Relaxed crystal structures

Ba3FeWN5 (Pmma), relaxed in r2SCAN:
{"group": "Pmma", "cell": {"a": 9.466, "b": 5.917, "c": 7.16}, "sites": [["Ba", "2e", 0.25, 0, 0.1243], ["Ba", "4j", 0.0656, 0.5, 0.7573], ["Fe", "2f", 0.25, 0.5, 0.3398], ["W", "2e", 0.25, 0, 0.6416], ["N", "2f", 0.25, 0.5, 0.0961], ["N", "4i", 0.0968, 0, 0.796], ["N", "4k", 0.25, 0.268, 0.4948]]}

Ba3FeWN5 (Pnma), relaxed in r2SCAN:
{"group": "Pnma", "cell": {"a": 8.264, "b": 8.01, "c": 12.519}, "sites": [["Ba", "4c", 0.6781, 0.25, 0.4902], ["Ba", "8d", -0.039, 1.009, 0.7042], ["W", "4c", 0.2224, 0.25, 0.5382], ["Fe", "4c", 0.3224, 0.25, 0.3447], ["N", "8d", 0.2978, 0.0786, 0.4383], ["N", "4c", 1.003, 0.25, 0.5521], ["N", "4c", 0.3173, 0.25, 0.6713], ["N", "4c", 0.2979, 0.25, 0.2103]]}

Ba3FeWN5 (C2/m), relaxed in r2SCAN:
{"group": "C2/m", "cell": {"a": 18.605, "b": 5.995, "c": 6.666, "beta": 95.85}, "sites": [["Ba", "4i", 0.0445, 0, 0.2559], ["Ba", "4i", 0.2284, 0, 0.2068], ["Ba", "4i", 0.413, 0, 0.1621], ["Fe", "4i", 0.1696, 0, 0.7086], ["W", "4i", 0.3525, 0, 0.6428], ["N", "4i", 0.1059, 0, 0.9103], ["N", "4i", 0.2786, 0, 0.8216], ["N", "4i", 0.4428, 0, 0.7842], ["N", "8j", 0.1542, 0.2479, 0.5208]]}

Ba3FeWN5 (P21), relaxed in r2SCAN:
{"group": "P2_1", "cell": {"a": 6.327, "b": 5.978, "c": 10.411, "beta": 107.79}, "sites": [["Ba", "2a", 0.6581, 0.5069, 0.0487], ["Ba", "2a", 0.2151, 0.5314, 0.2437], ["Ba", "2a", 0.1963, 0.02, 0.4808], ["Fe", "2a", -0.0011, 0.0472, 0.1063], ["W", "2a", 0.6091, -0.0221, 0.2973], ["N", "2a", 0.0155, 0.2839, -0.0085], ["N", "2a", 0.3036, 1.0504, 0.2461], ["N", "2a", 0.7569, 0.1094, 0.1824], ["N", "2a", 0.7483, 0.0306, 0.4803], ["N", "2a", 0.616, 0.6717, 0.2748]]}

Ba3GaWN5 (P21), no spin, relaxed in r2SCAN:
{"group": "P2_1", "cell": {"a": 6.133, "b": 6.1, "c": 10.389, "beta": 106.6}, "sites": [["Ba", "2a", 0.6349, 0.4536, 0.0459], ["Ba", "2a", 0.1984, 0.515, 0.2402], ["Ba", "2a", 0.2101, 0.0069, 0.4864], ["Ga", "2a", 0.0103, 0.0321, 0.1086], ["W", "2a", 0.6217, -0.0398, 0.2995], ["N", "2a", 0.0463, 0.2609, -0.0146], ["N", "2a", 0.3133, 1.0409, 0.246], ["N", "2a", 0.7979, 0.1164, 0.2059], ["N", "2a", 0.7391, -0.0099, 0.4846], ["N", "2a", 0.6266, 0.6647, 0.2639]]}

Ba3GaWN5 (C2/m), no spin, relaxed in r2SCAN:
{"group": "C2/m", "cell": {"a": 18.679, "b": 5.99, "c": 6.661, "beta": 96}, "sites": [["Ba", "4i", 0.0463, 0, 0.2526], ["Ba", "4i", 0.2282, 0, 0.2057], ["Ba", "4i", 0.4142, 0, 0.1614], ["Ga", "4i", 0.1697, 0, 0.7135], ["W", "4i", 0.3513, 0, 0.6397], ["N", "4i", 0.1053, 0, 0.917], ["N", "4i", 0.2779, 0, 0.8198], ["N", "4i", 0.4412, 0, 0.7825], ["N", "8j", 0.156, 0.2469, 0.5211]]}

Ba3FeWN5 (Cmc21), relaxed in r2SCAN:
{"group": "Cmc2_1", "cell": {"a": 5.987, "b": 19.658, "c": 6.38}, "sites": [["Ba", "4a", 0, 0.0346, 0], ["Ba", "4a", 0, 0.2628, 0.1935], ["Ba", "4a", 0, 0.3829, 0.7407], ["Fe", "4a", 0, 0.4497, 0.2334], ["W", "4a", 0, 0.1488, 0.5955], ["N", "4a", 0, 0.1238, 0.313], ["N", "4a", 0, 0.2433, 0.6111], ["N", "4a", 0, 0.4959, 0.4915], ["N", "8b", 0.2498, 0.113, 0.7317]]}

Ba3FeWN5 (Pnma), relaxed in r2SCAN:
{"group": "Pnma", "cell": {"a": 6.292, "b": 5.985, "c": 19.568}, "sites": [["Ba", "4c", 0.5861, 0.75, 0.2134], ["Ba", "4c", 0.3053, 0.25, 0.0059], ["Ba", "4c", 0.8578, 0.25, 0.1332], ["Fe", "4c", 0.3305, 0.25, 0.1983], ["W", "4c", 0.1757, 0.75, 0.0975], ["N", "4c", 0.8887, 0.75, 0.1225], ["N", "4c", 0.2106, 0.75, 0.0035], ["N", "4c", 0.5917, 0.25, 0.2439], ["N", "8d", 0.3133, 0.0001, 0.1341]]}

Ba3FeWN5 (Pnma), relaxed in r2SCAN:
{"group": "Pnma", "cell": {"a": 7.582, "b": 8.587, "c": 11.894}, "sites": [["Ba", "4c", 0.6415, 0.25, 0.4939], ["Ba", "8d", -0.0307, 0.0383, 0.6989], ["W", "4c", 0.2195, 0.25, 0.509], ["Fe", "4c", 0.3356, 0.25, 0.299], ["N", "8d", 0.3069, 0.0839, 0.4167], ["N", "4c", 0.9806, 0.25, 0.5172], ["N", "4c", 0.3024, 0.25, 0.6574], ["N", "4c", 0.1021, 0.25, 0.2272]]}

Ba3FeWN5 (P-1), relaxed in r2SCAN:
{"group": "P-1", "cell": {"a": 6.022, "b": 6.476, "c": 10.971, "alpha": 90.57, "beta": 103.88, "gamma": 116.1}, "sites": [["Ba", "2i", 0.0852, 0.2533, 0.4029], ["Ba", "2i", 0.3127, 0.1634, 0.9632], ["Ba", "2i", 0.3527, 0.8529, 0.3142], ["Fe", "2i", 0.0048, 0.4247, 0.0985], ["W", "2i", 0.367, 0.5448, 0.7116], ["N", "2i", 0.1093, 0.7403, 0.0635], ["N", "2i", 0.1532, 0.2267, 0.6676], ["N", "2i", 0.2607, 0.7019, 0.8137], ["N", "2i", 0.3033, 0.4046, 0.1998], ["N", "2i", 0.3866, 0.6829, 0.5645]]}

Ba3FeWN5 (Pnnm), relaxed in r2SCAN:
{"group": "Pnnm", "cell": {"a": 7.503, "b": 18.106, "c": 5.999}, "sites": [["Ba", "4g", 0.0607, 0.1294, 0], ["Ba", "4g", 0.181, 0.5568, 0], ["Ba", "4g", 0.4317, 0.7944, 0], ["Fe", "4g", 0.3681, 0.9638, 0], ["W", "4g", 0.3088, 0.3645, 0], ["N", "4g", 0.2084, 0.2702, 0], ["N", "4g", 0.3839, 0.0672, 0], ["N", "4g", 0.4445, 0.6477, 0], ["N", "8h", 0.2427, 0.4195, 0.2491]]}

Ba3FeWN5 (C2/c), relaxed in r2SCAN:
{"group": "C2/c", "cell": {"a": 11.627, "b": 6.033, "c": 25.568, "beta": 124.26}, "sites": [["Ba", "8f", 0.0776, 0.0334, 0.2013], ["Ba", "8f", 0.1851, 0.5009, 0.0177], ["Ba", "8f", 0.3339, 0.0318, 0.1574], ["Fe", "8f", 0.0116, 0.0021, 0.0492], ["W", "8f", 0.1229, 0.5281, 0.1444], ["N", "8f", 0.1525, 0.9718, 0.0318], ["N", "8f", 0.047, 0.265, 0.0989], ["N", "8f", 0.9985, 0.7583, 0.0945], ["N", "8f", 0.3038, 0.562, 0.1657], ["N", "8f", 0.1272, 0.5119, 0.218]]}

Ba3FeWN5 (P-1), relaxed in r2SCAN:
{"group": "P-1", "cell": {"a": 9.263, "b": 10.268, "c": 10.236, "alpha": 64.32, "beta": 85.57, "gamma": 68.68}, "sites": [["Ba", "2i", 0.0755, 0.0807, 0.2961], ["Ba", "2i", 0.2033, 0.7944, 0.0795], ["Ba", "2i", 0.2358, 0.3513, 0.3328], ["Ba", "2i", 0.2591, 0.556, 0.5758], ["Ba", "2i", 0.3494, 0.8873, 0.65], ["Ba", "2i", 0.3534, 0.1857, 0.9984], ["Fe", "2i", 0.0984, 0.544, 0.9423], ["Fe", "2i", 0.3814, 0.5436, 0.9356], ["W", "2i", 0.0751, 0.2034, 0.673], ["W", "2i", 0.4935, 0.8498, 0.334], ["N", "2i", 0.0383, 0.1762, 0.5122], ["N", "2i", 0.0612, 0.0323, 0.8285], ["N", "2i", 0.09, 0.6284, 0.3293], ["N", "2i", 0.1044, 0.3601, 0.087], ["N", "2i", 0.214, 0.6333, 0.8147], ["N", "2i", 0.2841, 0.212, 0.6703], ["N", "2i", 0.4032, 0.041, 0.3389], ["N", "2i", 0.4067, 0.8745, 0.1632], ["N", "2i", 0.4599, 0.7045, 0.5069], ["N", "2i", 0.4865, 0.6496, 0.9507]]}
